Relaxed structures: In0.875Ga0.125As/In0.8125Al0.0625Ga0.125As0.4375Sb0.5625 on In0.875Al0.125As(001)

Each layer is strained to the substrate's lattice, and an alloy is one quasirandom cell.

Bulk In0.8125Al0.0625Ga0.125As0.4375Sb0.5625, strained in its (001) plane (1 Al, 7 As, 2 Ga, 13 In and 9 Sb atoms), relaxed in r2SCAN+rVV10:
32
Lattice="8.5334 0 0 0 8.5334 0 0 0 12.9528" pbc="T T T"
In 4.215 8.531 0.632
In 0.031 0.131 0.749
In 4.154 4.244 0.748
Al 0.151 4.126 0.843
Sb 6.474 4.216 2.291
Sb 6.36 0.033 2.397
As 2.081 4.111 2.389
Sb 2.157 0.116 2.492
In 2.095 6.262 3.897
Ga 2.181 2.243 4.034
In 6.463 6.354 4.042
In 6.3 2.17 4.161
As 4.1 2.184 5.582
Sb 4.226 6.398 5.647
Sb 0.114 2.23 5.69
Sb 0.072 6.297 5.791
In 4.151 0.136 7.251
In 4.163 4.175 7.278
In 0.108 0.025 7.386
Ga 0.121 4.235 7.386
Sb 6.469 4.221 8.839
As 2.077 4.237 8.866
As 2.17 0.044 8.974
Sb 6.364 0.05 8.975
In 2.174 6.377 10.407
In 2.118 2.174 10.511
In 6.329 6.343 10.619
In 6.44 2.201 10.724
As 4.216 2.165 12.099
As 4.178 6.35 12.107
As 0.081 2.263 12.197
Sb 0.069 6.292 12.24

A superlattice of the two layers (2 Al, 33 As, 6 Ga, 40 In and 15 Sb atoms), relaxed in r2SCAN:
96
Lattice="8.5334 0 0 0 8.5334 0 0 0 37.5177" pbc="T T T"
In 4.202 0.104 0.642
Ga 4.215 4.175 0.737
In 0.037 0.054 0.773
In 8.524 4.223 0.813
As 6.354 0.041 2.18
As 2.225 4.223 2.225
As 6.256 4.211 2.165
As 2.158 0.037 2.294
In 2.159 6.38 3.736
In 6.346 6.393 3.662
In 2.15 2.148 3.849
In 6.365 2.128 3.767
As 8.501 6.39 5.199
As 8.492 2.133 5.313
As 4.276 6.399 5.27
As 4.292 2.125 5.361
In 4.294 4.296 6.828
In 8.496 4.302 6.799
In 4.288 8.495 6.837
In 8.495 8.489 6.81
As 2.125 4.269 8.291
As 2.131 8.524 8.313
As 6.401 4.366 8.393
As 6.387 8.418 8.415
In 2.16 2.141 9.826
In 6.382 2.138 9.82
In 2.153 6.386 9.828
Ga 6.383 6.377 9.832
As 8.433 6.401 11.207
As -0.001 2.115 11.301
As 4.37 6.321 11.299
As 4.28 2.21 11.4
Ga 4.304 4.295 12.745
In 8.517 4.286 12.751
In 4.317 8.5 12.829
In 8.499 8.497 12.786
As 2.244 4.299 14.13
As 6.311 4.284 14.202
As 2.121 8.5 14.276
As 6.432 8.508 14.397
In 2.158 2.177 15.693
In 6.405 2.199 15.794
In 2.137 6.352 15.772
In 6.421 6.321 15.871
As 4.247 2.146 17.269
As 0.051 2.284 17.283
As 4.237 6.366 17.329
As 0.06 6.26 17.402
In 0.031 0.055 18.706
In 4.25 0.008 18.777
Al 0.13 4.215 18.827
In 4.176 4.233 18.855
As 2.047 4.133 20.407
Sb 6.507 4.23 20.354
Sb 6.43 0.025 20.46
Sb 2.115 0.115 20.518
In 2.092 6.267 21.932
Ga 2.15 2.255 22.045
In 6.476 6.356 22.106
In 6.33 2.174 22.198
As 4.097 2.19 23.578
Sb 0.122 2.234 23.739
Sb 4.224 6.406 23.679
Sb 0.086 6.299 23.839
In 4.151 0.152 25.267
In 4.164 4.173 25.297
In 0.112 0.027 25.421
Ga 0.122 4.236 25.422
As 2.077 4.237 26.889
Sb 6.471 4.22 26.867
As 2.176 0.048 26.995
Sb 6.363 0.054 26.995
In 2.165 6.379 28.421
In 2.112 2.175 28.529
In 6.346 6.348 28.639
In 6.455 2.197 28.748
As 4.216 2.178 30.093
As 4.179 6.344 30.096
As 0.09 2.245 30.235
Sb 0.079 6.314 30.279
In 4.204 8.532 31.541
In 4.149 4.25 31.696
In 0.05 0.137 31.79
Al 0.165 4.128 31.805
Sb 6.471 4.223 33.218
Sb 6.304 0.042 33.338
As 2.094 4.119 33.355
Sb 2.227 0.121 33.484
In 2.132 6.257 34.881
Ga 2.243 2.265 35.016
In 6.392 6.357 34.96
In 6.231 2.189 35.081
Sb 0.08 2.162 36.507
As 4.125 2.284 36.648
Sb 0.02 6.386 36.643
Sb 4.234 6.271 36.683
